Relaxed structures from a DFT study of Cd on Al's site at the antiphase boundary on (110) in AlAs (F-43m)

They can include metastable forms and reference structures, such as a clean host or a free molecule. Learned potentials proposed many of the starting structures, and made any amorphous part.

A guest at one site (Al107As108Cd, charge -1), relaxed in r2SCAN:
216
Lattice="0 11.3577 0 -12.0466 0 0 0 0 36.3408" pbc="T T T"
Al -10.039 3.057 0.905
Al -6.023 3.057 0.905
Al -2.008 3.057 0.905
As -8.031 4.476 0.889
As -4.015 4.476 0.889
As 0 4.475 0.886
Al -10.039 8.736 0.905
Al -6.023 8.735 0.905
Al -2.008 8.736 0.905
As -8.031 10.155 0.888
As -4.016 10.155 0.888
As 0 10.155 0.888
Al -8.03 0.22 2.888
Al -4.016 0.22 2.888
Al 0 0.22 2.888
As -10.038 1.637 2.921
As -6.023 1.639 2.922
As -2.008 1.637 2.921
Al -8.032 5.898 2.889
Al -4.015 5.898 2.889
Al 0 5.899 2.883
As -10.039 7.317 2.921
As -6.023 7.315 2.922
As -2.008 7.317 2.921
Al -10.039 3.077 4.93
Al -6.023 3.079 4.931
Al -2.008 3.077 4.93
As -8.032 4.484 4.879
As -4.015 4.484 4.879
As 0 4.482 4.868
Al -10.039 8.759 4.929
Al -6.023 8.757 4.93
Al -2.008 8.759 4.929
As -8.03 10.163 4.876
As -4.017 10.163 4.876
As 0 10.164 4.877
As -10.038 1.543 6.888
As -6.023 1.548 6.889
As -2.009 1.543 6.888
As -10.04 7.229 6.887
As -6.023 7.225 6.889
As -2.007 7.229 6.887
Al -8.029 0.085 6.983
Al -4.018 0.085 6.983
Al 0 0.084 6.985
Al -8.033 5.767 6.985
Al -4.014 5.767 6.985
Al 0 5.765 6.97
Al 0 4.174 8.941
As -6.023 2.728 9.05
Al -8.036 4.18 8.966
Al -4.01 4.18 8.966
Al -8.029 9.857 8.966
Al -4.018 9.857 8.966
Al 0 9.858 8.97
As -10.04 2.716 9.051
As -2.007 2.716 9.051
As -10.038 8.398 9.053
As -6.023 8.392 9.056
As -2.009 8.398 9.053
Al -10.038 1.19 11.031
Al -6.023 1.199 11.021
Al -2.008 1.19 11.031
As 0 5.45 11.028
Al -6.024 6.844 11.017
Al -10.042 6.86 11.02
Al -2.005 6.86 11.02
As -8.036 5.448 11.068
As -4.011 5.448 11.068
As -8.024 11.147 11.056
As -4.023 11.148 11.056
As 0 11.142 11.064
As -10.045 2.621 13.033
As -6.024 2.624 13.031
As -2.002 2.621 13.033
Al 0 4.064 13.047
As -10.025 8.325 12.998
As -6.024 8.279 13.011
As -2.022 8.325 12.998
Al -8.013 9.714 13.04
Al -4.035 9.714 13.04
Al -8.038 4.036 13.074
Al -4.009 4.036 13.074
Al 0 9.723 13.062
As 0 5.548 14.945
Al -10.046 6.897 15.017
Al -6.024 6.86 15.046
Al -2.001 6.897 15.017
As -8.015 11.11 15.041
As -4.032 11.11 15.041
Al -10.015 1.178 15.056
Al -6.023 1.191 15.053
Al -2.032 1.178 15.056
As -8.042 5.461 15.065
As -4.005 5.461 15.065
As 0 11.14 15.058
As -9.942 2.532 17.06
As -2.106 2.532 17.06
As -6.024 2.621 17.06
Al -8.036 4.01 17.06
Al -4.012 4.01 17.06
Cd -0.001 4.044 17.059
As -10.04 8.292 17.06
As -6.024 8.284 17.06
As -2.007 8.292 17.06
Al -8.031 9.706 17.06
Al -4.016 9.706 17.06
Al 0 9.715 17.06
Al -10.015 1.178 19.064
Al -6.023 1.191 19.066
Al -2.032 1.178 19.064
As -8.042 5.46 19.054
As -4.005 5.461 19.054
Al -10.047 6.896 19.102
Al -6.024 6.86 19.074
Al -2.001 6.897 19.103
As -8.015 11.11 19.078
As -4.032 11.11 19.078
As 0 11.139 19.062
As 0 5.547 19.174
Al -8.038 4.036 21.045
Al -4.009 4.036 21.045
As -10.045 2.621 21.086
As -6.024 2.624 21.089
As -2.002 2.621 21.086
Al 0 4.064 21.072
As -10.025 8.325 21.122
As -6.024 8.279 21.108
As -2.022 8.325 21.122
Al -8.013 9.714 21.079
Al -4.035 9.714 21.079
Al 0 9.723 21.058
Al -10.039 1.19 23.088
Al -6.024 1.198 23.098
Al -2.008 1.19 23.088
As -8.036 5.448 23.051
As -4.011 5.448 23.051
As 0 5.45 23.092
Al -6.024 6.844 23.102
Al -10.042 6.86 23.1
Al -2.005 6.86 23.1
As -8.024 11.147 23.063
As -4.023 11.147 23.063
As 0 11.142 23.055
As -10.04 2.716 25.068
As -6.024 2.728 25.07
As -2.007 2.716 25.068
As -10.038 8.398 25.067
As -6.024 8.392 25.063
As -2.009 8.398 25.067
Al 0 9.858 25.149
Al -8.036 4.18 25.153
Al -4.011 4.18 25.153
Al 0 4.174 25.179
Al -8.029 9.857 25.153
Al -4.018 9.857 25.153
Al -8.029 0.085 27.136
Al -4.018 0.085 27.136
Al 0 0.084 27.134
Al -8.033 5.767 27.134
Al -4.014 5.767 27.134
Al 0 5.765 27.149
As -10.038 1.543 27.232
As -6.023 1.548 27.23
As -2.009 1.543 27.232
As -10.04 7.229 27.233
As -6.023 7.225 27.231
As -2.007 7.229 27.233
Al -10.039 3.077 29.189
Al -6.023 3.08 29.188
Al -2.008 3.077 29.189
As -8.032 4.485 29.24
As -4.015 4.485 29.24
Al -10.039 8.759 29.19
Al -6.023 8.757 29.189
Al -2.008 8.759 29.191
As -8.03 10.163 29.243
As -4.017 10.163 29.244
As 0 10.164 29.243
As 0 4.483 29.252
Al -8.03 0.22 31.232
Al -4.016 0.22 31.232
Al 0 0.22 31.231
As -10.038 1.637 31.198
As -6.023 1.639 31.198
As -2.008 1.637 31.198
Al -8.032 5.898 31.23
Al -4.015 5.898 31.23
Al 0 5.899 31.236
As -10.039 7.317 31.199
As -6.023 7.315 31.197
As -2.008 7.317 31.199
Al -10.039 3.057 33.215
Al -6.023 3.057 33.214
Al -2.008 3.057 33.215
As -8.031 4.476 33.231
As -4.015 4.476 33.231
As 0 4.475 33.234
Al -10.039 8.736 33.215
Al -6.023 8.735 33.214
Al -2.008 8.736 33.215
As -8.031 10.155 33.231
As -4.016 10.155 33.231
As 0 10.155 33.231
Al -8.031 0.217 35.23
Al -4.016 0.217 35.23
Al 0 0.217 35.23
As -10.039 1.638 35.23
As -6.023 1.639 35.23
As -2.008 1.638 35.23
Al -8.031 5.896 35.23
Al -4.015 5.896 35.23
Al 0 5.896 35.23
As -10.039 7.317 35.23
As -6.023 7.317 35.23
As -2.008 7.317 35.23
